Relaxed structures from a DFT study of these cases:
- an O vacancy with added N near the interface of amorphous HfO2 on amorphous InGa3Zn2O8
- an O vacancy near the interface of amorphous HfO2 on amorphous InGa3Zn2O8

They can include metastable forms and reference structures, such as a clean host or a free molecule. Learned potentials proposed many of the starting structures, and made any amorphous part.

A periodic cell (Ga30Hf40In10NO159Zn20, charge +3), relaxed in HSE06:
260
Lattice="11 0 0 0 11 0 0 0 25.96" pbc="T T T"
O 6.337 8.373 0.006
Ga 0.836 4.859 0.251
O 0.634 1.34 0.364
O 4.419 5.857 0.611
Ga 1.819 9.351 0.564
O 4.311 0.027 0.668
O 0.618 7.979 0.782
O 3.489 8.513 0.87
O 10.255 5.841 0.972
Zn 4.807 1.93 1.058
In 9.737 2.436 1.117
O 7.692 9.974 1.342
O 1.835 5.485 1.715
Zn 7.286 0.84 1.765
O 7.139 5.803 1.802
Zn 7.062 7.952 1.825
In 9.763 9.838 1.87
O 1.009 10.352 1.933
Ga 1.41 1.286 2.127
Ga 4.502 9.776 2.091
O 3.158 2.028 2.181
O 6.308 2.513 2.237
Ga 0.551 6.776 2.298
O 9.032 7.794 2.306
O 0.596 3.019 2.382
In 3.512 6.745 2.403
O 9.344 0.88 2.515
Ga 8.918 5.615 2.537
O 8.938 3.728 2.58
Zn 2.635 3.826 2.731
Zn 5.98 4.411 2.672
O 5.217 8.068 2.864
O 5.76 0.004 3.017
O 1.777 7.863 3.118
O 4.232 4.906 3.378
O 3.335 10.182 3.453
O 10.617 5.804 3.563
Zn 4.076 1.004 3.693
Ga 1.536 9.652 3.724
Zn 7.804 2.702 3.763
Ga 0.16 4.063 3.874
O 10.294 9.63 3.986
O 1.193 0.75 4.065
O 8.219 6.072 4.292
In 10.123 0.756 4.532
In 9.052 7.963 4.492
Ga 6.738 10.632 4.495
O 1.89 4.247 4.592
Ga 5.434 7.872 4.72
O 7.099 8.871 4.675
O 6.547 3.7 4.851
O 3.491 6.888 4.881
O 8.026 0.974 4.954
O 10.222 2.954 5.015
O 3.736 2.005 5.235
Ga 3.446 5.053 5.178
Ga 7.239 5.228 5.538
O 1.622 9.281 5.573
O 5.919 6.455 5.735
O 5.897 0.201 6.021
In 1.964 1.289 5.977
Zn 5.124 2.947 6.11
Ga 2.773 8.014 6.114
O 4.581 8.676 6.36
O 10.842 0.3 6.526
O 9.714 7.891 6.457
Zn 0.028 9.281 6.666
Ga 7.45 1.072 6.805
Ga 10.467 3.379 6.785
O 4.113 4.537 6.851
Ga 4.75 10.35 7.145
O 1.075 2.629 7.299
O 10.523 5.117 7.296
O 7.933 5.18 7.256
O 3.055 0.046 7.353
Zn 5.662 7.212 7.444
O 9.103 2.297 7.533
O 6.335 2.359 7.521
Ga 9.129 6.6 7.621
O 2.075 7.381 7.686
O 8.324 10.738 7.795
Ga 9.959 0.616 8.138
Zn 0.941 5.875 8.217
O 7.398 7.611 8.292
In 7.739 3.594 8.634
O 0.431 9.784 8.626
O 5.789 10.388 8.66
Ga 4.241 4.656 8.79
Ga 2.204 10.347 8.835
Ga 7.472 9.392 8.874
Zn 1.807 2.604 9.006
O 4.601 6.612 8.965
Zn 5.45 1.539 9.202
O 3.815 2.877 9.2
O 10.23 6.897 9.196
Ga 2.859 7.392 9.421
O 3.487 9.165 9.427
O 2.403 5.46 9.55
O 6.094 4.567 9.707
O 10.038 1.016 9.935
O 2.002 0.758 9.95
O 7.213 1.983 9.984
Ga 10.761 8.68 9.989
O 8.979 9.289 10.091
In 6.363 6.62 10.258
O 8.896 4.2 10.39
O 1.383 7.851 10.617
O 6.45 8.836 10.563
Ga 4.837 9.859 10.599
Ga 9.604 5.893 10.67
O 4.807 0.685 10.841
O 1.191 3.144 10.757
Ga 8.455 0.977 10.856
Zn 0.569 0.405 11.139
O 8.204 6.864 11.238
In 3.286 2.024 11.254
Ga 1.898 4.845 11.3
Zn 7.109 3.546 11.404
O 0.08 5.342 11.616
Ga 8.028 8.773 11.683
O 3.513 4.039 11.771
In 10.314 3.215 11.943
O 0.067 9.599 11.863
O 5.326 6.458 12.052
O 4.263 9.152 12.215
O 8.101 10.711 12.157
O 8.363 2.24 12.303
Ga 1.102 8.08 12.513
O 10.801 1.25 12.705
Ga 4.744 4.91 12.731
O 2.56 1.04 12.916
O 2.163 6.332 12.855
O 6.067 3.625 13.079
Zn 5.649 8.084 13.115
O 10.507 7.366 13.294
Zn 9.989 10.504 13.272
O 1.117 3.637 13.443
O 7.574 8.345 13.423
Zn 3.639 10.482 13.37
O 9.588 4.424 13.608
Hf 7.372 1.105 13.725
O 5.492 0.33 13.761
Hf 0.301 5.552 13.796
Hf 1.209 1.822 14.168
O 1.89 8.491 14.213
Zn 8.805 7.254 14.443
O 4.431 5.192 14.571
Hf 3.171 6.911 14.727
O 8.557 10.886 14.756
O 4.919 8.043 14.951
N 5.699 0.696 15.102
O 7.69 2.601 15.147
O 0.281 10.887 15.142
Hf 5.942 3.856 15.162
O 3.129 10.475 15.233
O 4.994 1.953 15.317
O 10.413 2.323 15.262
O 7.368 5.245 15.376
O 1.687 5.682 15.365
Hf 9.224 4.006 15.571
O 10.123 5.929 15.564
O 2.321 2.093 15.866
Hf 1.509 9.519 16.04
Hf 9.653 0.757 16.153
O 7.875 7.676 16.295
Hf 6.065 8.754 16.479
Hf 3.983 0.609 16.606
O 2.631 7.724 16.663
O 10.914 8.16 16.744
O 0.021 4.041 17.015
Hf 0.646 6.255 17.011
O 5.763 4.206 17.302
Hf 7.155 5.877 17.336
Hf 1.779 3.124 17.456
O 8.546 4.433 17.495
O 5.491 7.232 17.598
O 4.678 9.703 17.555
O 10.088 10.42 17.615
O 2.282 10.645 17.643
O 5.765 1.08 17.753
Hf 9.123 8.55 17.829
O 9.334 1.861 17.879
O 7.39 9.745 17.881
O 2.189 5.026 18.053
O 3.447 2.088 18.178
Hf 3.63 8.044 18.491
O 0.831 1.87 18.682
O 8.202 6.91 18.723
Hf 5.332 2.793 18.757
Hf 9.957 3.696 18.831
O 10.703 5.838 18.838
O 1.647 7.673 19.08
Hf 10.12 0.565 19.287
Hf 6.528 0.06 19.377
Hf 2.671 0.548 19.516
O 10.061 8.461 19.606
O 6.974 2.175 19.807
O 3.832 6.466 19.773
Hf 1.684 5.745 19.94
O 3.363 9.538 20.001
O 4.66 1.009 20.122
O 8.646 4.568 20.069
O 0.629 4.014 20.248
O 0.822 10.807 20.188
O 8.428 10.861 20.177
O 4.611 3.666 20.425
Hf 9.39 6.477 20.434
O 9.791 2.206 20.524
Hf 0.826 8.809 20.643
O 6.189 9.819 20.994
O 2.379 1.878 21.113
O 0.316 6.826 21.299
Hf 7.655 3.319 21.395
O 8.099 7.711 21.372
Hf 4.552 5.442 21.477
Hf 0.52 2.467 21.573
O 6.572 5.005 21.815
O 2.49 5.548 21.78
Hf 4.361 9.132 21.893
Hf 8.165 9.649 21.89
O 10.312 9.544 21.988
Hf 4.254 2.086 22.051
O 5.281 7.281 22.092
O 2.288 8.439 22.095
O 9.041 5.558 22.377
O 4.168 0.048 22.523
O 6.242 2.228 22.54
O 4.176 4.02 22.972
Hf 7.251 6.679 22.963
O 8.67 2.859 23.061
Hf 1.571 6.792 23.138
O 0.445 1.007 23.204
O 0.435 3.581 23.16
O 7.302 8.695 23.544
O 8.721 10.775 23.549
Hf 10.718 10.219 23.834
O 3.159 1.762 24.048
Hf 9.583 4.47 24.008
O 0.281 8.232 23.979
O 4.28 9.016 23.995
O 3.142 6.42 24.294
O 5.829 5.968 24.443
Hf 7.098 2.217 24.487
O 0.296 5.83 24.563
Hf 3.909 10.925 24.602
O 6.075 0.323 24.668
Hf 1.255 2.24 24.677
O 8.545 6.422 24.69
Hf 4.121 4.529 24.92
O 1.89 10.299 24.952
O 8.007 3.911 25.203
Hf 7.514 10 25.201
Hf 4.662 7.513 25.315
O 5.4 3.03 25.447
O 2.3 3.872 25.497
Hf 10.17 7.392 25.459
O 10.661 3.507 25.557
O 9.636 9.44 25.575
O 8.215 1.25 25.903
Zn 7.113 5.459 25.899

A periodic cell (Ga30Hf40In10NO159Zn20, charge +2, net moment 1 μB), relaxed in HSE06:
260
Lattice="11 0 0 0 11 0 0 0 25.96" pbc="T T T"
O 6.344 8.371 0.011
Ga 0.886 4.83 0.23
O 0.652 1.311 0.379
Ga 1.843 9.322 0.574
O 4.541 5.728 0.736
O 4.307 10.968 0.662
O 0.622 7.973 0.786
O 3.494 8.448 0.915
Zn 4.78 1.871 1.007
O 10.291 5.815 0.962
In 9.745 2.433 1.101
O 7.725 9.953 1.329
Zn 7.298 0.841 1.721
O 1.858 5.484 1.707
O 7.209 5.853 1.725
Zn 7.112 7.957 1.806
In 9.797 9.821 1.852
O 1.034 10.333 1.933
Ga 1.415 1.277 2.131
Zn 5.755 4.559 2.144
Ga 4.521 9.759 2.104
O 3.166 2.008 2.179
O 6.246 2.596 2.151
Ga 0.534 6.757 2.282
O 9.086 7.789 2.326
O 0.61 3.018 2.376
O 9.359 0.86 2.467
Ga 8.925 5.587 2.539
In 3.486 6.754 2.472
O 8.91 3.706 2.557
Zn 2.664 3.818 2.727
O 5.24 8.066 2.87
O 5.782 0.036 2.982
O 1.735 7.851 3.146
O 4.256 4.902 3.388
O 3.351 10.162 3.468
Zn 7.586 2.827 3.646
O 10.614 5.777 3.56
Zn 4.067 0.997 3.705
Ga 1.525 9.653 3.731
Ga 0.199 4.057 3.875
O 10.306 9.647 3.991
O 1.188 0.744 4.055
O 8.197 6.067 4.277
In 10.098 0.794 4.492
In 9.07 7.957 4.482
Ga 6.759 10.64 4.464
O 1.921 4.257 4.585
Ga 5.466 7.878 4.72
O 7.117 8.879 4.674
O 8.02 0.982 4.909
O 3.487 6.893 4.874
O 10.288 2.949 5.018
O 6.618 3.583 5.08
O 3.701 1.99 5.249
Ga 3.479 5.055 5.178
Ga 7.228 5.21 5.527
O 1.637 9.297 5.584
O 5.901 6.436 5.724
O 5.878 0.221 5.968
In 1.925 1.279 5.986
Ga 2.782 8.02 6.114
Zn 5.074 2.927 6.152
O 9.735 7.898 6.441
O 4.592 8.682 6.352
O 10.836 0.317 6.506
Ga 7.432 1.127 6.736
Zn 0.028 9.305 6.654
Ga 10.472 3.403 6.779
O 4.091 4.546 6.87
Ga 4.748 10.374 7.109
O 1.056 2.624 7.327
O 10.536 5.138 7.294
O 7.938 5.22 7.253
O 3.052 0.05 7.359
Zn 5.66 7.205 7.434
O 9.084 2.33 7.496
O 6.297 2.333 7.553
Ga 9.133 6.625 7.614
O 2.094 7.385 7.692
O 8.302 10.782 7.737
Ga 9.933 0.656 8.097
Zn 0.949 5.89 8.229
O 7.404 7.645 8.236
In 7.715 3.618 8.587
O 0.447 9.777 8.615
O 5.775 10.411 8.63
Ga 4.224 4.666 8.806
Ga 7.457 9.427 8.802
Ga 2.208 10.354 8.842
Zn 1.792 2.625 9.029
O 4.598 6.628 8.966
Zn 5.437 1.543 9.204
O 3.795 2.886 9.205
O 10.245 6.922 9.187
Ga 2.857 7.405 9.437
O 3.479 9.176 9.469
O 2.4 5.483 9.588
O 6.081 4.588 9.684
O 10.037 1.036 9.895
O 1.985 0.759 9.964
O 7.196 2.038 9.975
Ga 10.744 8.7 9.978
O 8.962 9.343 10.021
In 6.371 6.634 10.236
O 8.883 4.233 10.343
O 6.432 8.832 10.493
O 1.374 7.879 10.639
Ga 4.85 9.871 10.602
Ga 9.611 5.902 10.654
O 4.803 0.693 10.844
Ga 8.446 1.024 10.8
O 1.205 3.165 10.787
Zn 0.539 0.395 11.133
O 8.22 6.91 11.178
In 3.264 2.012 11.266
Zn 7.14 3.607 11.335
Ga 1.915 4.867 11.359
O 0.052 5.343 11.647
Ga 8.003 8.838 11.592
O 3.542 4.018 11.771
O 10.974 9.592 11.853
In 10.346 3.244 11.999
O 5.403 6.397 12.064
O 7.997 10.793 12.079
O 4.367 9.176 12.249
O 8.423 2.298 12.256
Ga 1.077 8.093 12.519
O 10.814 1.245 12.708
Ga 4.82 4.83 12.715
O 2.156 6.29 12.842
O 2.561 1.003 12.929
O 6.125 3.489 13.049
Zn 5.713 8.04 13.124
Zn 9.784 10.597 13.151
O 7.611 8.421 13.323
O 10.546 7.364 13.355
Zn 3.625 10.435 13.396
O 1.118 3.62 13.455
Hf 7.284 1.411 13.684
O 9.58 4.438 13.695
O 5.39 0.594 13.868
Hf 0.295 5.531 13.858
Hf 1.216 1.794 14.198
O 1.957 8.481 14.161
Zn 8.909 7.48 14.418
O 4.468 5.136 14.521
O 8.465 0.098 14.658
Hf 3.208 6.854 14.696
N 5.322 1.403 14.944
O 4.975 7.937 14.941
O 7.764 2.676 15.183
Hf 5.977 3.855 15.233
O 0.326 10.904 15.179
O 10.463 2.351 15.299
O 3.218 10.416 15.257
O 1.732 5.643 15.377
Hf 9.253 4.07 15.712
O 7.274 5.22 15.713
O 10.194 5.916 15.658
O 2.472 2.084 15.819
Hf 1.545 9.478 16.019
Hf 9.656 0.756 16.105
O 8.083 7.991 16.085
Hf 6.152 8.51 16.511
O 2.685 7.662 16.628
Hf 4.02 0.552 16.673
O 0.031 8.141 16.767
O 5.473 3.803 17.132
O 0.072 4.002 17.053
Hf 0.747 6.238 17.074
Hf 1.842 3.064 17.435
O 4.736 9.61 17.478
O 9.992 10.35 17.548
O 8.538 4.23 17.647
O 5.526 7.051 17.627
O 2.312 10.552 17.63
O 5.765 1.013 17.697
Hf 9.131 8.462 17.788
O 9.374 1.788 17.86
Hf 6.943 5.45 17.888
O 7.349 9.563 17.981
O 2.266 4.935 18.064
O 3.423 1.95 18.199
Hf 3.652 7.98 18.466
O 0.839 1.821 18.647
O 8.235 6.793 18.67
Hf 5.294 2.747 18.912
Hf 10.073 3.593 18.876
O 10.781 5.733 18.876
O 1.676 7.558 19.035
Hf 10.117 0.46 19.235
Hf 6.515 10.951 19.348
Hf 2.676 0.452 19.531
O 6.127 4.625 19.511
O 10.116 8.348 19.59
O 3.861 6.417 19.721
O 6.975 2 19.82
Hf 1.779 5.64 19.977
O 3.382 9.438 19.979
O 4.664 0.881 20.107
O 0.812 10.671 20.092
O 8.444 10.759 20.144
O 8.84 4.478 20.201
O 0.759 3.897 20.302
Hf 9.465 6.43 20.444
O 9.841 2.083 20.5
O 4.206 3.394 20.517
Hf 0.866 8.711 20.611
O 6.202 9.733 20.989
O 2.323 1.611 21.197
Hf 7.638 3.24 21.318
Hf 4.753 5.271 21.258
O 0.406 6.731 21.303
O 8.099 7.649 21.333
Hf 0.521 2.353 21.593
O 2.667 5.56 21.785
Hf 4.404 9.007 21.889
Hf 8.176 9.582 21.855
O 6.653 4.867 22.029
O 5.334 7.156 22.03
O 10.337 9.462 21.966
Hf 4.222 1.993 22.091
O 2.334 8.388 22.092
O 9.143 5.636 22.424
O 6.239 2.122 22.512
O 4.189 10.922 22.532
O 8.698 2.829 22.979
O 4.26 3.965 22.958
Hf 7.277 6.64 22.958
Hf 1.67 6.733 23.131
O 0.473 3.512 23.164
O 0.443 0.947 23.251
O 7.301 8.659 23.526
O 8.738 10.723 23.517
Hf 10.728 10.146 23.806
Hf 9.636 4.413 23.945
O 0.353 8.18 23.962
O 4.322 8.892 24.011
O 3.185 1.684 24.052
Hf 7.112 2.181 24.433
O 3.147 6.358 24.425
O 0.349 5.778 24.541
O 5.84 5.952 24.486
Hf 3.934 10.823 24.579
O 6.09 0.276 24.669
Hf 1.283 2.191 24.693
O 8.57 6.431 24.701
Hf 4.169 4.479 24.852
O 1.928 10.242 24.956
O 8.048 3.871 25.139
Hf 7.538 9.961 25.174
O 5.433 2.976 25.417
Hf 10.228 7.342 25.42
Hf 4.689 7.445 25.386
O 2.35 3.816 25.495
O 9.658 9.389 25.541
O 10.694 3.482 25.55
Zn 7.229 5.456 25.835
O 8.22 1.231 25.879

A periodic cell (Ga30Hf40In10NO159Zn20, charge +2, net moment 1 μB), relaxed in HSE06:
260
Lattice="11 0 0 0 11 0 0 0 25.96" pbc="T T T"
O 6.347 8.371 -0.002
Ga 0.887 4.843 0.214
O 0.658 1.325 0.375
Ga 1.84 9.336 0.565
O 4.542 5.739 0.718
O 4.309 10.977 0.656
O 0.62 7.985 0.779
O 3.492 8.458 0.904
Zn 4.776 1.881 1.004
O 10.289 5.828 0.951
In 9.752 2.438 1.101
O 7.719 9.96 1.319
Zn 7.296 0.847 1.72
O 1.856 5.491 1.694
O 7.207 5.862 1.719
Zn 7.106 7.965 1.803
In 9.79 9.826 1.851
O 1.027 10.341 1.928
Ga 1.412 1.281 2.133
O 6.24 2.604 2.145
Zn 5.75 4.568 2.127
Ga 4.517 9.769 2.1
O 3.163 2.015 2.181
Ga 0.529 6.761 2.272
O 9.078 7.795 2.329
O 0.603 3.019 2.382
O 9.352 0.865 2.47
O 8.904 3.711 2.55
Ga 8.919 5.592 2.537
In 3.483 6.764 2.456
Zn 2.656 3.829 2.718
O 5.235 8.072 2.865
O 5.778 0.042 2.989
O 1.729 7.853 3.141
O 4.252 4.915 3.375
O 3.341 10.167 3.458
Zn 7.577 2.839 3.64
O 10.61 5.778 3.551
Zn 4.058 1 3.706
Ga 1.515 9.655 3.727
Ga 0.194 4.06 3.881
O 10.301 9.648 3.99
O 1.178 0.744 4.06
O 8.196 6.061 4.282
In 10.089 0.794 4.497
In 9.065 7.957 4.484
Ga 6.751 10.639 4.473
O 1.92 4.268 4.576
Ga 5.457 7.874 4.718
O 7.108 8.877 4.673
O 8.015 0.975 4.925
O 3.489 6.905 4.873
O 10.276 2.952 5.022
O 6.61 3.578 5.082
Ga 3.479 5.065 5.168
O 3.694 1.97 5.264
Ga 7.224 5.203 5.533
O 1.632 9.306 5.583
O 5.9 6.435 5.724
O 5.874 0.211 5.985
In 1.916 1.258 5.997
Ga 2.779 8.031 6.115
Zn 5.067 2.92 6.155
O 9.741 7.89 6.441
O 4.588 8.684 6.361
O 10.815 0.31 6.523
Ga 7.424 1.119 6.75
Zn 0.023 9.305 6.66
Ga 10.459 3.397 6.787
O 4.082 4.543 6.855
Ga 4.744 10.373 7.128
O 1.044 2.613 7.324
O 10.526 5.132 7.299
O 7.932 5.207 7.262
O 3.039 0.03 7.376
Zn 5.666 7.208 7.434
O 9.074 2.328 7.518
O 6.29 2.328 7.563
Ga 9.117 6.624 7.613
O 2.074 7.405 7.692
O 8.284 10.771 7.764
Ga 9.908 0.651 8.117
Zn 0.939 5.894 8.223
O 7.414 7.649 8.224
In 7.697 3.615 8.617
O 0.425 9.781 8.639
O 5.761 10.41 8.658
Ga 4.224 4.664 8.788
Ga 7.447 9.413 8.832
O 4.579 6.635 8.946
Ga 2.198 10.341 8.864
Zn 1.791 2.631 9.022
Zn 5.426 1.569 9.22
O 3.778 2.887 9.198
O 10.211 6.909 9.199
Ga 2.853 7.4 9.43
O 3.463 9.177 9.522
O 6.048 4.593 9.648
O 2.383 5.478 9.574
O 9.962 1.011 9.928
O 1.975 0.76 9.971
O 7.184 2.053 10.005
Ga 10.723 8.677 9.982
O 8.949 9.346 10.087
In 6.341 6.611 10.243
O 8.858 4.201 10.409
O 6.411 8.789 10.479
O 1.35 7.851 10.621
Ga 4.872 9.895 10.609
Ga 9.577 5.889 10.672
O 1.156 3.159 10.77
O 4.81 0.718 10.862
Ga 8.37 0.963 10.851
Zn 0.483 0.398 11.077
O 8.185 6.89 11.193
In 3.251 2 11.27
Ga 1.875 4.852 11.334
Zn 7.168 3.526 11.428
Ga 7.957 8.834 11.634
O 0.031 5.345 11.653
O 3.494 4.012 11.758
O 0.026 9.588 11.87
In 10.304 3.203 11.991
O 5.311 6.424 12.042
O 7.674 10.759 12.045
O 8.413 2.174 12.339
O 4.438 9.258 12.29
Ga 1.094 8.042 12.503
O 10.9 1.254 12.702
Ga 4.763 4.845 12.695
O 2.142 6.296 12.836
O 2.649 1.007 12.987
O 6.065 3.527 13.03
Zn 5.696 8.021 13.135
O 1.148 3.646 13.442
O 10.549 7.376 13.38
O 7.593 8.369 13.354
Zn 3.432 10.287 13.434
Zn 10.207 10.505 13.384
Hf 7.294 1.076 13.719
O 9.578 4.386 13.681
Hf 0.274 5.523 13.847
O 1.996 8.528 14.111
Hf 1.275 1.844 14.185
O 4.456 5.142 14.517
Zn 8.885 7.428 14.451
O 8.706 10.965 14.578
Hf 3.208 6.851 14.694
N 5.395 1.01 14.866
O 4.946 7.936 14.939
O 6.065 10.838 15.049
O 7.73 2.527 15.146
O 0.373 10.887 15.129
Hf 6.033 3.869 15.157
O 10.512 2.333 15.311
O 3.222 10.368 15.308
O 1.704 5.663 15.365
O 7.32 5.207 15.597
O 10.152 5.885 15.634
Hf 9.242 4.019 15.693
O 2.526 2.095 15.81
Hf 9.684 0.76 16.118
O 8.033 7.984 16.104
Hf 1.546 9.473 16.074
Hf 6.148 8.716 16.412
O 2.685 7.685 16.618
Hf 4.064 0.55 16.663
O 10.998 8.121 16.735
O 0.062 4.01 17.04
O 5.492 3.842 17.055
Hf 0.712 6.226 17.059
Hf 1.846 3.065 17.425
O 10.094 10.368 17.535
O 8.513 4.274 17.605
O 5.547 7.184 17.558
O 4.755 9.687 17.59
O 2.3 10.563 17.64
O 5.791 1.09 17.682
Hf 6.917 5.553 17.812
Hf 9.119 8.493 17.778
O 9.349 1.8 17.851
O 7.401 9.673 17.922
O 2.254 4.939 18.046
O 3.436 1.966 18.188
Hf 3.682 8.004 18.444
O 0.83 1.832 18.625
O 8.239 6.831 18.658
Hf 5.315 2.81 18.86
Hf 10.046 3.62 18.857
O 10.766 5.747 18.862
O 1.677 7.575 19.014
Hf 10.122 0.478 19.239
Hf 6.508 10.997 19.325
O 6.092 4.73 19.414
Hf 2.692 0.469 19.528
O 10.119 8.381 19.572
O 3.864 6.441 19.692
O 6.972 2.056 19.81
Hf 1.777 5.662 19.955
O 3.347 9.45 19.991
O 4.673 0.898 20.094
O 0.814 10.711 20.112
O 8.439 10.794 20.138
O 8.822 4.503 20.177
O 0.75 3.918 20.279
Hf 9.462 6.452 20.43
O 9.838 2.112 20.488
O 4.247 3.417 20.492
Hf 0.887 8.733 20.589
O 6.2 9.749 20.959
O 2.338 1.653 21.179
Hf 4.76 5.299 21.221
Hf 7.667 3.245 21.326
O 0.407 6.754 21.282
O 8.1 7.665 21.321
Hf 0.529 2.377 21.578
O 2.672 5.579 21.757
Hf 8.171 9.6 21.84
Hf 4.405 9.028 21.877
O 6.658 4.881 21.98
O 5.336 7.174 22.012
O 10.333 9.475 21.952
Hf 4.241 2.015 22.07
O 2.332 8.403 22.092
O 9.141 5.638 22.407
O 6.256 2.136 22.51
O 4.197 10.942 22.521
O 4.267 3.982 22.934
Hf 7.274 6.651 22.941
O 8.717 2.831 22.985
Hf 1.669 6.745 23.112
O 0.446 0.961 23.235
O 0.482 3.528 23.153
O 7.294 8.671 23.509
O 8.733 10.734 23.506
Hf 10.724 10.16 23.786
Hf 9.639 4.429 23.942
O 3.19 1.701 24.04
O 0.354 8.193 23.951
O 4.324 8.91 24
Hf 7.117 2.192 24.436
O 3.147 6.368 24.405
O 0.348 5.791 24.529
O 5.841 5.963 24.466
Hf 3.937 10.841 24.569
O 6.093 0.287 24.667
Hf 1.287 2.198 24.683
O 8.572 6.447 24.683
Hf 4.17 4.487 24.83
O 1.932 10.261 24.95
O 8.041 3.894 25.123
Hf 7.536 9.964 25.164
O 5.431 2.987 25.41
Hf 10.23 7.358 25.409
Hf 4.685 7.456 25.369
O 10.694 3.492 25.543
O 2.351 3.829 25.478
O 9.654 9.401 25.53
Zn 7.228 5.481 25.824
O 8.225 1.248 25.881
